Relaxed structures: R3m NiS(11-20) on Pm-3m ZrRu(110)

6 cells of NiS(11-20) on 7 of ZrRu(110), with [1-10-1] along [1-11]; the film is strained by +1.8% and +0.6% in the plane and −0.8% along its normal. The learned potential PET-MAD placed the film on the substrate, for up to three pairs of terminations. DFT then relaxed up to 6 Å on each side of the interface, with the rest of the substrate held and the rest of the film rigid, and the same atoms of each slab alone.

The interface (54 Ni, 35 Ru, 54 S and 35 Zr atoms), relaxed in r2SCAN+rVV10:
178
Lattice="3.2541 4.602 0 -16.2705 9.204 0 0 0 38.4" pbc="T T F"
Zr -6.502 4.602 7.267
Zr -3.247 4.602 7.267
Zr 0.007 4.602 7.267
Zr -16.264 9.204 7.267
Zr -13.01 9.204 7.267
Zr -9.756 9.204 7.267
Zr -6.502 9.204 7.267
Ru -1.62 2.298 7.515
Ru -11.382 6.9 7.515
Ru -8.128 6.9 7.515
Ru -4.874 6.9 7.515
Ru -1.62 6.9 7.515
Ru -14.636 11.502 7.515
Ru -11.382 11.502 7.515
Zr -3.248 2.301 9.583
Zr 0.006 2.301 9.583
Ru -4.882 4.6 9.602
Ru -1.628 4.6 9.602
Ru 1.627 4.6 9.602
Zr -9.757 6.904 9.583
Zr -6.502 6.904 9.583
Zr -3.248 6.904 9.583
Ru -14.644 9.202 9.602
Ru -11.39 9.202 9.602
Ru -8.136 9.202 9.602
Ru -4.882 9.202 9.602
Zr -13.011 11.505 9.583
Zr -9.757 11.505 9.583
Zr 0 0 11.921
Ru -1.627 2.301 11.921
Ru 1.627 2.301 11.921
Zr -6.508 4.602 11.921
Zr -3.254 4.602 11.921
Zr 0 4.602 11.921
Ru -11.389 6.903 11.921
Ru -8.135 6.903 11.921
Ru -4.881 6.903 11.921
Ru -1.627 6.903 11.921
Zr -13.016 9.204 11.921
Zr -9.762 9.204 11.921
Zr -6.508 9.204 11.921
Ru -11.389 11.505 11.921
Zr -3.269 2.264 14.203
Zr -0.01 2.293 14.204
Ru -8.121 4.611 14.246
Ru -4.868 4.6 14.222
Ru -1.618 4.569 14.193
Ru 1.626 4.575 14.208
Zr -9.751 6.906 14.208
Zr -6.478 6.898 14.243
Zr -3.237 6.903 14.238
Ru -14.648 9.211 14.23
Ru -11.402 9.208 14.2
Ru -8.117 9.226 14.219
Zr -13.027 11.522 14.201
Zr -9.754 11.534 14.205
Ru -1.68 2.164 16.311
Ru -11.361 11.464 16.286
Ru 1.6 2.345 16.396
Ru -1.575 6.828 16.357
Ru -8.051 6.917 16.389
Ru -11.413 6.959 16.426
Ru -4.87 6.963 16.444
Zr -3.192 4.547 16.541
Zr -9.776 9.193 16.498
Zr -6.435 9.381 16.645
Zr -6.46 4.47 16.731
Zr -0.002 4.58 16.688
Zr 3.185 4.611 16.655
Zr -13.004 9.291 16.651
S -1.689 3.394 18.31
S -6.584 7.527 18.265
S -4.335 5.659 18.416
S -8.482 10.158 18.43
S -11.262 12.519 18.36
S 0.861 1.629 18.498
S -11.133 8.264 18.548
Ni -4.848 3.591 18.747
Ni -7.75 5.746 18.654
Ni -11.404 10.378 18.652
Ni -13.439 11.919 18.717
Ni -2.116 1.252 18.793
Ni -8.806 7.95 18.813
S -6.861 3.984 19.525
S -1.075 6.302 19.537
Ni -9.405 11.603 19.933
S 1.363 4.076 19.983
Ni -2.832 4.902 19.955
Ni -5.115 7.037 20.015
Ni -0.4 2.726 20.055
Ni -14.621 9.44 20.075
Ni -7.204 9.514 20.104
S -8.864 6.296 20.337
S -12.742 10.533 20.351
Ni -6.704 5.617 21.133
Ni -4.139 3.211 21.206
Ni -13.022 12.61 21.208
Ni -2.053 1.241 21.284
Ni -8.677 8.101 21.445
Ni -10.827 10.254 21.368
S 0.124 1.144 21.545
S -1.999 3.524 21.496
S -4.409 5.569 21.537
S -6.458 7.989 21.527
S -14.035 7.967 21.554
S -8.707 10.305 21.619
S -7.001 4.503 23.064
S 0.643 4.591 23.117
S -1.544 6.813 23.065
S -11.319 9.084 23.108
S -13.492 11.466 23.128
S -9.131 6.865 23.206
Ni 0.561 2.179 23.457
Ni -1.608 4.48 23.457
Ni -11.37 6.781 23.457
Ni -3.778 6.781 23.457
Ni -13.54 9.082 23.457
Ni -5.947 9.082 23.457
S -1.382 2.601 24.694
Ni -5.47 3.7 24.691
Ni 2.123 3.7 24.691
S -3.551 4.902 24.694
Ni -7.639 6.001 24.691
Ni -0.047 6.001 24.691
S -5.72 7.203 24.694
Ni -9.809 8.302 24.691
S -15.483 9.504 24.694
S -7.89 9.504 24.694
Ni -11.978 10.603 24.691
S -10.059 11.805 24.694
Ni 0.562 2.181 25.93
Ni -1.607 4.482 25.93
Ni -11.369 6.783 25.93
Ni -3.776 6.783 25.93
Ni -13.539 9.084 25.93
Ni -5.946 9.084 25.93
S -6.982 4.542 26.268
S 0.611 4.542 26.268
S -9.152 6.843 26.268
S -1.559 6.843 26.268
S -11.321 9.144 26.268
S -13.49 11.445 26.268
S 0.032 1.171 27.84
S -2.137 3.472 27.84
S -4.307 5.773 27.84
S -14.069 8.074 27.84
S -6.476 8.074 27.84
S -8.645 10.375 27.84
Ni -4.286 3.366 28.043
Ni -6.456 5.667 28.043
Ni 1.137 5.667 28.043
Ni -8.625 7.968 28.043
Ni -10.795 10.269 28.043
Ni -12.964 12.57 28.043
Ni -0.788 2.637 29.365
Ni -2.957 4.938 29.365
Ni -12.72 7.239 29.365
Ni -5.127 7.239 29.365
Ni -14.889 9.54 29.365
Ni -7.296 9.54 29.365
S -6.857 4.158 29.653
S 0.736 4.158 29.653
S -9.027 6.459 29.653
S -1.434 6.459 29.653
S -11.196 8.76 29.653
S -13.365 11.061 29.653
Ni -4.899 3.832 30.487
Ni 2.694 3.832 30.487
Ni -7.069 6.133 30.487
Ni 0.524 6.133 30.487
Ni -9.238 8.434 30.487
Ni -11.407 10.735 30.487
S -0.627 1.313 31.158
S -2.797 3.614 31.158
S -4.966 5.915 31.158
S -7.136 8.216 31.158
S -9.305 10.517 31.158
S -11.474 12.818 31.158

The strained slab of R3m NiS(11-20) alone (54 Ni and 54 S atoms), relaxed in r2SCAN+rVV10:
108
Lattice="3.2541 4.602 0 -16.2705 9.204 0 0 0 26.88" pbc="T T F"
S -0.395 1.268 6.984
S -2.561 3.57 6.986
S -4.734 5.87 6.984
S -6.9 8.172 6.986
S -9.073 10.472 6.983
S -11.239 12.774 6.986
Ni -2.521 1.461 7.602
Ni -4.688 3.762 7.604
Ni -6.859 6.063 7.602
Ni -9.027 8.364 7.604
Ni -11.198 10.665 7.602
Ni -13.366 12.966 7.604
S -6.65 4.09 8.48
S 0.942 4.09 8.48
S -8.819 6.392 8.483
S -1.226 6.392 8.484
S -10.989 8.692 8.48
S -13.158 10.993 8.483
Ni -0.642 2.605 8.775
Ni -2.808 4.905 8.778
Ni -12.573 7.207 8.775
Ni -4.98 7.207 8.775
Ni -14.74 9.507 8.778
Ni -7.147 9.507 8.778
Ni -4.219 3.389 10.064
Ni -6.388 5.688 10.062
Ni 1.204 5.689 10.062
Ni -8.558 7.991 10.064
Ni -10.727 10.29 10.062
Ni -12.897 12.593 10.064
S 0.143 1.099 10.301
S -2.027 3.398 10.302
S -4.195 5.701 10.301
S -13.958 8 10.302
S -6.365 8 10.302
S -8.534 10.303 10.301
S -6.883 4.514 11.861
S 0.71 4.514 11.861
S -9.052 6.815 11.861
S -1.46 6.815 11.861
S -11.222 9.116 11.861
S -13.391 11.417 11.861
Ni 0.666 2.154 12.204
Ni -1.504 4.455 12.204
Ni -11.266 6.756 12.204
Ni -3.673 6.756 12.204
Ni -13.435 9.057 12.204
Ni -5.842 9.057 12.204
S -1.277 2.576 13.44
Ni -5.365 3.675 13.438
Ni 2.227 3.675 13.438
S -3.447 4.877 13.44
Ni -7.535 5.976 13.438
Ni 0.058 5.976 13.438
S -5.616 7.178 13.44
Ni -9.704 8.277 13.438
S -15.378 9.479 13.44
S -7.785 9.479 13.44
Ni -11.874 10.578 13.438
S -9.955 11.78 13.44
Ni 0.667 2.156 14.677
Ni -1.502 4.457 14.677
Ni -11.265 6.758 14.677
Ni -3.672 6.758 14.677
Ni -13.434 9.059 14.677
Ni -5.841 9.059 14.677
S -6.878 4.517 15.014
S 0.715 4.517 15.014
S -9.047 6.818 15.014
S -1.454 6.818 15.014
S -11.216 9.119 15.014
S -13.386 11.42 15.014
S 0.137 1.146 16.587
S -2.033 3.447 16.587
S -4.202 5.748 16.587
S -13.964 8.049 16.587
S -6.371 8.049 16.587
S -8.541 10.35 16.587
Ni -4.182 3.341 16.79
Ni -6.351 5.642 16.79
Ni 1.242 5.642 16.79
Ni -8.521 7.943 16.79
Ni -10.69 10.244 16.79
Ni -12.86 12.545 16.79
Ni -0.683 2.612 18.112
Ni -2.853 4.913 18.112
Ni -12.615 7.214 18.112
Ni -5.022 7.214 18.112
Ni -14.784 9.515 18.112
Ni -7.192 9.515 18.112
S -6.753 4.133 18.4
S 0.84 4.133 18.4
S -8.922 6.434 18.4
S -1.329 6.434 18.4
S -11.092 8.735 18.4
S -13.261 11.036 18.4
Ni -2.625 1.506 19.234
Ni -4.795 3.807 19.234
Ni -6.964 6.108 19.234
Ni -9.133 8.409 19.234
Ni -11.303 10.71 19.234
Ni -13.472 13.011 19.234
S -0.523 1.288 19.905
S -2.692 3.589 19.905
S -4.862 5.89 19.905
S -7.031 8.191 19.905
S -9.2 10.492 19.905
S -11.37 12.793 19.905

The interface (54 Ni, 35 Ru, 54 S and 35 Zr atoms), relaxed in r2SCAN+rVV10:
178
Lattice="3.2541 4.602 0 -16.2705 9.204 0 0 0 38.4" pbc="T T F"
Zr -6.502 4.602 7.319
Zr -3.247 4.602 7.319
Zr 0.007 4.602 7.319
Zr -16.264 9.204 7.319
Zr -13.01 9.204 7.319
Zr -9.756 9.204 7.319
Zr -6.502 9.204 7.319
Ru -1.62 2.298 7.567
Ru -11.382 6.9 7.567
Ru -8.128 6.9 7.567
Ru -4.874 6.9 7.567
Ru -1.62 6.9 7.567
Ru -14.636 11.502 7.567
Ru -11.382 11.502 7.567
Zr -3.248 2.301 9.635
Zr 0.006 2.301 9.635
Zr -9.757 6.904 9.635
Zr -6.502 6.904 9.635
Zr -3.248 6.904 9.635
Zr -13.011 11.505 9.635
Zr -9.757 11.505 9.635
Ru -4.882 4.6 9.654
Ru -1.628 4.6 9.654
Ru 1.627 4.6 9.654
Ru -14.644 9.202 9.654
Ru -11.39 9.202 9.654
Ru -8.136 9.202 9.654
Ru -4.882 9.202 9.654
Zr 0 0 11.974
Ru -1.627 2.301 11.974
Ru 1.627 2.301 11.974
Zr -6.508 4.602 11.974
Zr -3.254 4.602 11.974
Zr 0 4.602 11.974
Ru -11.389 6.903 11.974
Ru -8.135 6.903 11.974
Ru -4.881 6.903 11.974
Ru -1.627 6.903 11.974
Zr -13.016 9.204 11.974
Zr -9.762 9.204 11.974
Zr -6.508 9.204 11.974
Ru -11.389 11.505 11.974
Zr 0.028 2.303 14.242
Zr -3.263 2.316 14.281
Ru -4.902 4.593 14.267
Ru -1.617 4.603 14.284
Ru 1.635 4.628 14.258
Zr -9.801 6.856 14.253
Zr -6.519 6.921 14.268
Zr -3.264 6.877 14.265
Ru -14.634 9.236 14.262
Ru -11.405 9.178 14.255
Ru -8.163 9.169 14.273
Ru -4.899 9.189 14.276
Zr -13.003 11.538 14.272
Zr -9.787 11.491 14.273
Ru -1.508 2.236 16.383
Ru 1.684 2.465 16.407
Ru -11.489 6.773 16.389
Ru -4.867 6.79 16.39
Ru -8.223 6.908 16.401
Ru -1.68 7.009 16.432
Ru -11.378 11.505 16.358
Zr -6.542 4.609 16.658
Zr 0.081 4.652 16.697
Zr -9.837 9.1 16.678
Zr -13.015 9.28 16.663
Zr -3.293 4.51 16.779
Zr -16.217 9.211 16.795
Zr -6.64 9.182 16.855
S -1.783 5.861 18.425
S -11.835 7.908 18.448
S -0.888 2.78 18.484
S -9.02 6.408 18.497
S -4.699 7.726 18.47
S -14.316 10.64 18.469
Ni -2.993 2.225 18.625
Ni -5.011 5.503 18.703
Ni -6.86 7.069 18.686
Ni -8.887 10.3 18.727
Ni -10.732 11.867 18.769
Ni 1.9 3.631 19.013
Ni 0.078 1.036 19.463
Ni -2.714 7.623 19.467
Ni -0.433 4.552 19.552
Ni -7.824 4.915 19.661
Ni -9.942 8.117 19.662
Ni -12.494 10.392 19.711
S -3.951 3.918 19.755
S -7.847 8.75 19.792
S -12.402 12.721 19.904
S 1.288 5.57 20.206
S -10.422 10.287 20.253
S -6.193 5.96 20.383
S 1.127 2.112 21.596
S -1.127 4.266 21.58
S -3.129 6.757 21.555
S -10.63 6.912 21.617
S -12.985 9.102 21.556
S -5.299 9.033 21.667
Ni -3.332 4.475 21.917
Ni -1.183 2.067 21.99
Ni -15.226 9.06 21.952
Ni -7.554 9.195 21.967
Ni -9.722 11.413 21.992
Ni -5.411 6.837 22.079
S -3.111 2.579 23.143
Ni -1.677 5.916 23.139
Ni 0.437 3.6 23.177
S 2.347 4.833 23.217
S -5.191 4.881 23.232
Ni -9.223 6.001 23.196
S -7.394 7.255 23.174
Ni -11.429 8.304 23.193
Ni -3.792 8.256 23.205
S -9.516 9.528 23.218
Ni -13.63 10.551 23.185
S -11.728 11.801 23.186
Ni -1.092 2.157 24.442
Ni -3.261 4.458 24.442
Ni -5.431 6.759 24.442
Ni -15.193 9.06 24.442
Ni -7.6 9.06 24.442
Ni -9.77 11.361 24.442
S 1.126 2.217 24.78
S -1.044 4.518 24.78
S -10.806 6.819 24.78
S -3.213 6.819 24.78
S -12.975 9.12 24.78
S -5.383 9.12 24.78
S -1.587 1.064 26.327
S -3.756 3.365 26.327
S -5.926 5.666 26.327
S -8.095 7.967 26.327
S -10.265 10.268 26.327
S -12.434 12.569 26.327
Ni 1.601 3.358 26.667
Ni -8.161 5.659 26.667
Ni -0.568 5.659 26.667
Ni -10.331 7.96 26.667
Ni -2.738 7.96 26.667
Ni -12.5 10.261 26.667
Ni -0.025 0.17 27.904
Ni -2.195 2.471 27.904
S -0.395 3.808 27.869
Ni -4.364 4.772 27.904
S -10.158 6.109 27.869
S -2.565 6.109 27.869
Ni -6.533 7.073 27.904
S -12.327 8.41 27.869
S -4.734 8.41 27.869
Ni -8.703 9.374 27.904
S -14.496 10.711 27.869
Ni -10.872 11.675 27.904
Ni 1.436 3.347 29.141
Ni -8.326 5.648 29.141
Ni -0.733 5.648 29.141
Ni -10.495 7.949 29.141
Ni -2.903 7.949 29.141
Ni -12.665 10.25 29.141
S -1.391 0.922 29.558
S -3.561 3.223 29.558
S -5.73 5.524 29.558
S -7.9 7.825 29.558
S -10.069 10.126 29.558
S -12.239 12.427 29.558
Ni -1.467 2.977 30.428
Ni -3.637 5.278 30.428
Ni -13.399 7.579 30.428
Ni -5.806 7.579 30.428
Ni -15.568 9.88 30.428
Ni -7.976 9.88 30.428
S 0.582 2.705 31.08
S -1.587 5.006 31.08
S -11.35 7.307 31.08
S -3.757 7.307 31.08
S -13.519 9.608 31.08
S -5.926 9.608 31.08

The strained slab of R3m NiS(11-20) alone (54 Ni and 54 S atoms), relaxed in r2SCAN+rVV10:
108
Lattice="3.2541 4.602 0 -16.2705 9.204 0 0 0 25.92" pbc="T T F"
S -2.232 5.365 6.502
S -14.164 9.967 6.502
S -6.571 9.967 6.502
S 0.2 3.307 6.837
S -11.731 7.909 6.837
S -4.138 7.909 6.837
Ni -2.063 3.316 7.335
Ni -13.995 7.918 7.335
Ni -6.402 7.918 7.335
Ni 0.026 1.1 7.381
Ni -4.313 5.702 7.381
Ni -8.652 10.304 7.381
Ni -8.127 5.054 7.951
Ni -0.535 5.054 7.951
Ni -9.982 6.997 7.969
Ni -2.389 6.997 7.969
Ni -12.466 9.656 7.951
Ni -14.32 11.599 7.969
S -1.902 1.442 8.314
S -4.016 3.749 8.256
S -6.24 6.043 8.314
S -8.355 8.351 8.256
S -10.579 10.645 8.314
S -12.693 12.953 8.256
S 1.167 2.056 9.97
S -1.05 4.378 9.972
S -10.765 6.658 9.97
S -3.172 6.658 9.97
S -12.982 8.98 9.972
S -5.389 8.98 9.972
Ni -1.202 2.136 10.309
Ni -3.37 4.423 10.306
Ni -5.541 6.738 10.309
Ni -15.302 9.025 10.306
Ni -7.709 9.025 10.306
Ni -9.88 11.34 10.309
S -3.144 2.534 11.512
Ni 0.437 3.573 11.502
S -5.314 4.835 11.488
S 2.279 4.835 11.488
Ni -9.332 5.874 11.535
Ni -1.739 5.874 11.535
S -7.483 7.136 11.512
Ni -11.495 8.175 11.502
Ni -3.902 8.175 11.502
S -9.652 9.437 11.488
Ni -13.67 10.476 11.535
S -11.822 11.737 11.512
Ni -1.171 2.075 12.769
Ni -3.34 4.376 12.769
Ni -5.51 6.677 12.769
Ni -15.272 8.978 12.769
Ni -7.679 8.978 12.769
Ni -9.848 11.279 12.769
S 1.047 2.135 13.106
S -1.123 4.436 13.106
S -10.885 6.737 13.106
S -3.292 6.737 13.106
S -13.054 9.038 13.106
S -5.461 9.038 13.106
S -1.666 0.982 14.653
S -3.835 3.283 14.653
S -6.005 5.584 14.653
S -8.174 7.885 14.653
S -10.343 10.186 14.653
S -12.513 12.487 14.653
Ni 1.522 3.276 14.994
Ni -8.24 5.577 14.994
Ni -0.647 5.577 14.994
Ni -10.409 7.878 14.994
Ni -2.817 7.878 14.994
Ni -12.579 10.178 14.994
Ni -0.104 0.088 16.23
Ni -2.273 2.389 16.23
S -0.474 3.726 16.196
Ni -4.443 4.69 16.23
S -10.236 6.027 16.196
S -2.644 6.027 16.196
Ni -6.612 6.991 16.23
S -12.406 8.328 16.196
S -4.813 8.328 16.196
Ni -8.781 9.292 16.23
S -14.575 10.629 16.196
Ni -10.951 11.593 16.23
Ni 1.357 3.265 17.468
Ni -8.405 5.566 17.468
Ni -0.812 5.566 17.468
Ni -10.574 7.867 17.468
Ni -2.982 7.867 17.468
Ni -12.744 10.168 17.468
S -1.47 0.84 17.884
S -3.64 3.141 17.884
S -5.809 5.442 17.884
S -7.979 7.743 17.884
S -10.148 10.044 17.884
S -12.317 12.345 17.884
Ni -1.546 2.895 18.754
Ni -3.716 5.196 18.754
Ni -5.885 7.497 18.754
Ni -15.647 9.798 18.754
Ni -8.054 9.798 18.754
Ni -10.224 12.099 18.754
S 0.503 2.623 19.406
S -1.666 4.924 19.406
S -11.428 7.225 19.406
S -3.836 7.225 19.406
S -13.598 9.526 19.406
S -6.005 9.526 19.406

The interface (54 Ni, 35 Ru, 54 S and 35 Zr atoms), relaxed in r2SCAN+rVV10:
178
Lattice="3.2541 4.602 0 -16.2705 9.204 0 0 0 38.4" pbc="T T F"
Zr -6.502 4.602 7.185
Zr -3.247 4.602 7.185
Zr 0.007 4.602 7.185
Zr -16.264 9.204 7.185
Zr -13.01 9.204 7.185
Zr -9.756 9.204 7.185
Zr -6.502 9.204 7.185
Ru -1.62 2.298 7.433
Ru -11.382 6.9 7.433
Ru -8.128 6.9 7.433
Ru -4.874 6.9 7.433
Ru -1.62 6.9 7.433
Ru -14.636 11.502 7.433
Ru -11.382 11.502 7.433
Zr -3.248 2.301 9.501
Zr 0.006 2.301 9.501
Ru -4.882 4.6 9.52
Ru -1.628 4.6 9.52
Ru 1.627 4.6 9.52
Zr -9.757 6.904 9.501
Zr -6.502 6.904 9.501
Zr -3.248 6.904 9.501
Ru -14.644 9.202 9.52
Ru -11.39 9.202 9.52
Ru -8.136 9.202 9.52
Ru -4.882 9.202 9.52
Zr -13.011 11.505 9.501
Zr -9.757 11.505 9.501
Zr 0 0 11.84
Ru -1.627 2.301 11.84
Ru 1.627 2.301 11.84
Zr -6.508 4.602 11.84
Zr -3.254 4.602 11.84
Zr 0 4.602 11.84
Ru -11.389 6.903 11.84
Ru -8.135 6.903 11.84
Ru -4.881 6.903 11.84
Ru -1.627 6.903 11.84
Zr -13.016 9.204 11.84
Zr -9.762 9.204 11.84
Zr -6.508 9.204 11.84
Ru -11.389 11.505 11.84
Zr -3.256 2.299 14.117
Zr -0.002 2.328 14.119
Ru -1.627 4.614 14.135
Ru 1.631 4.626 14.101
Zr -9.755 6.922 14.147
Zr -6.502 6.862 14.14
Zr -3.263 6.894 14.147
Ru -14.648 9.212 14.116
Ru -8.143 9.238 14.149
Ru -4.864 9.184 14.095
Zr -13.009 11.54 14.115
Ru -4.882 4.575 14.155
Ru -11.378 9.201 14.156
Zr -9.754 11.513 14.187
Ru -1.587 2.286 16.221
Ru -8.086 6.828 16.227
Ru 1.532 2.483 16.261
Ru -4.893 6.831 16.258
Ru -1.755 6.914 16.322
Ru -11.298 11.448 16.322
Zr -6.443 9.244 16.379
Zr -13.074 9.483 16.43
Ru -11.437 6.943 16.466
Zr -13.033 13.7 16.493
Zr -3.299 4.428 16.573
Zr 0.091 4.706 16.574
Zr -9.748 9.078 16.597
Zr -6.525 4.619 16.724
S -1.252 3.433 18.316
S -2.707 6.32 18.288
S -14.99 10.441 18.315
S -5.247 8.062 18.351
S -12.421 8.189 18.358
S -7.749 10.18 18.405
Ni -1 1.225 18.518
Ni -7.466 8.019 18.461
Ni -4.752 5.727 18.597
Ni -9.862 10.707 18.597
Ni -11.315 12.767 18.582
Ni -2.806 4.413 19.442
S 1.753 4.436 19.99
S -5.753 4.577 20.043
S -8.078 6.715 19.972
S -12.253 11.456 20.01
S -3.52 2.293 20.127
S -10.157 9.108 20.089
Ni -14.573 11.422 20.339
Ni -0.433 4.489 20.379
Ni -10.272 6.767 20.39
Ni -2.588 6.889 20.412
Ni -12.396 9.115 20.43
Ni -4.803 9.12 20.367
Ni -2.137 1.379 21.641
S -0.256 2.617 21.616
S -2.42 4.953 21.638
Ni -6.515 6.012 21.625
S -12.192 7.217 21.642
S -4.614 7.258 21.598
Ni -8.655 8.263 21.618
S -14.367 9.54 21.567
S -6.791 9.51 21.614
Ni -12.995 12.89 21.616
Ni -4.302 3.712 21.704
Ni -10.832 10.598 21.661
Ni -14.581 11.4 22.835
Ni -0.472 4.483 22.866
Ni -10.255 6.794 22.864
Ni -2.68 6.834 22.87
Ni -12.417 9.103 22.879
Ni -4.83 9.106 22.852
S -3.717 2.228 23.25
S 1.745 4.541 23.201
S -5.86 4.554 23.211
S -8.034 6.831 23.201
S -10.206 9.131 23.223
S -12.373 11.433 23.206
S -0.983 3.401 24.75
S -3.153 5.702 24.75
S -12.915 8.003 24.75
S -5.322 8.003 24.75
S -15.084 10.304 24.75
S -7.492 10.304 24.75
Ni -1.032 1.041 25.092
Ni -3.201 3.342 25.092
Ni -5.371 5.643 25.092
Ni -7.54 7.944 25.092
Ni -9.709 10.245 25.092
Ni -11.879 12.546 25.092
Ni 0.53 2.562 26.326
S -5.144 3.764 26.329
S 2.449 3.764 26.329
Ni -1.64 4.863 26.326
S -7.314 6.065 26.329
S 0.279 6.065 26.329
Ni -11.402 7.164 26.326
Ni -3.809 7.164 26.326
S -9.483 8.366 26.329
Ni -13.571 9.465 26.326
Ni -5.978 9.465 26.326
S -11.652 10.667 26.329
Ni -1.055 1.072 27.551
Ni -3.224 3.373 27.551
Ni -5.394 5.674 27.551
Ni -7.563 7.975 27.551
Ni -9.732 10.276 27.551
Ni -11.902 12.577 27.551
S -0.904 3.354 27.873
S -3.074 5.655 27.873
S -12.836 7.956 27.873
S -5.243 7.956 27.873
S -15.005 10.257 27.873
S -7.413 10.257 27.873
S -3.887 2.728 29.576
S -6.056 5.029 29.576
S 1.536 5.029 29.576
S -8.226 7.33 29.576
S -10.395 9.631 29.576
S -12.564 11.932 29.576
Ni -0.193 3.848 29.869
Ni -9.956 6.149 29.869
Ni -2.363 6.149 29.869
Ni -12.125 8.45 29.869
Ni -4.532 8.45 29.869
Ni -14.294 10.751 29.869
Ni -1.958 2.347 30.466
Ni -4.127 4.648 30.466
Ni -6.297 6.949 30.466
Ni -16.059 9.25 30.466
Ni -8.466 9.25 30.466
Ni -10.636 11.551 30.466
S 0.206 2.155 31.209
S -1.964 4.456 31.209
S -11.726 6.757 31.209
S -4.133 6.757 31.209
S -13.895 9.058 31.209
S -6.303 9.058 31.209

The strained slab of R3m NiS(11-20) alone (54 Ni and 54 S atoms), relaxed in r2SCAN+rVV10:
108
Lattice="3.2541 4.602 0 -16.2705 9.204 0 0 0 25.92" pbc="T T F"
S 0.798 1.676 6.558
S -1.371 3.977 6.558
S -3.541 6.278 6.558
S -13.303 8.579 6.558
S -5.71 8.579 6.558
S -7.879 10.88 6.558
Ni -1.135 2.059 7.491
Ni -3.305 4.36 7.491
Ni -5.474 6.661 7.491
Ni -15.236 8.962 7.491
Ni -7.643 8.962 7.491
Ni -9.813 11.262 7.491
S -3.377 2.167 8.121
S -5.546 4.468 8.121
S 2.047 4.468 8.121
S -7.716 6.769 8.121
S -9.885 9.07 8.121
S -12.054 11.371 8.121
Ni 1.501 2.292 8.554
Ni -0.668 4.593 8.554
Ni -10.431 6.894 8.554
Ni -2.838 6.894 8.554
Ni -12.6 9.195 8.554
Ni -5.007 9.195 8.554
S -0.351 2.73 9.727
S -2.521 5.031 9.727
S -12.283 7.332 9.727
S -4.69 7.332 9.727
S -14.452 9.633 9.727
S -6.859 9.633 9.727
Ni -2.121 1.373 9.812
Ni -4.291 3.674 9.812
Ni -6.46 5.975 9.812
Ni -8.629 8.276 9.812
Ni -10.799 10.577 9.812
Ni -12.968 12.878 9.812
Ni -0.487 4.527 11.006
Ni -10.25 6.828 11.006
Ni -2.657 6.827 11.006
Ni -12.419 9.129 11.006
Ni -4.826 9.129 11.006
Ni -14.588 11.43 11.006
S -3.666 2.252 11.343
S -5.836 4.553 11.343
S 1.757 4.553 11.343
S -8.005 6.854 11.343
S -10.174 9.155 11.343
S -12.344 11.456 11.343
S -0.957 3.425 12.884
S -3.126 5.726 12.884
S -12.888 8.027 12.884
S -5.295 8.027 12.884
S -15.058 10.328 12.884
S -7.465 10.328 12.884
Ni -1.005 1.064 13.225
Ni -3.174 3.365 13.225
Ni -5.344 5.666 13.225
Ni -7.513 7.967 13.225
Ni -9.683 10.268 13.225
Ni -11.852 12.569 13.225
Ni 0.556 2.585 14.459
S -5.117 3.788 14.462
S 2.475 3.788 14.462
Ni -1.613 4.886 14.459
S -7.287 6.089 14.462
S 0.306 6.089 14.462
Ni -11.375 7.187 14.459
Ni -3.782 7.187 14.459
S -9.456 8.39 14.462
Ni -13.544 9.488 14.459
Ni -5.952 9.488 14.459
S -11.626 10.691 14.462
Ni -1.028 1.096 15.684
Ni -3.197 3.397 15.684
Ni -5.367 5.698 15.684
Ni -7.536 7.999 15.684
Ni -9.706 10.3 15.684
Ni -11.875 12.601 15.684
S -0.878 3.377 16.006
S -3.047 5.678 16.006
S -12.809 7.979 16.006
S -5.216 7.979 16.006
S -14.979 10.28 16.006
S -7.386 10.28 16.006
S -3.86 2.752 17.709
S -6.03 5.053 17.709
S 1.563 5.053 17.709
S -8.199 7.354 17.709
S -10.368 9.655 17.709
S -12.538 11.956 17.709
Ni -0.166 3.871 18.002
Ni -9.929 6.172 18.002
Ni -2.336 6.172 18.002
Ni -12.098 8.473 18.002
Ni -4.505 8.473 18.002
Ni -14.268 10.774 18.002
Ni -1.931 2.371 18.599
Ni -4.101 4.672 18.599
Ni -6.27 6.973 18.599
Ni -16.032 9.274 18.599
Ni -8.439 9.274 18.599
Ni -10.609 11.575 18.599
S 0.232 2.178 19.342
S -1.937 4.479 19.342
S -11.699 6.78 19.342
S -4.106 6.78 19.342
S -13.869 9.081 19.342
S -6.276 9.081 19.342
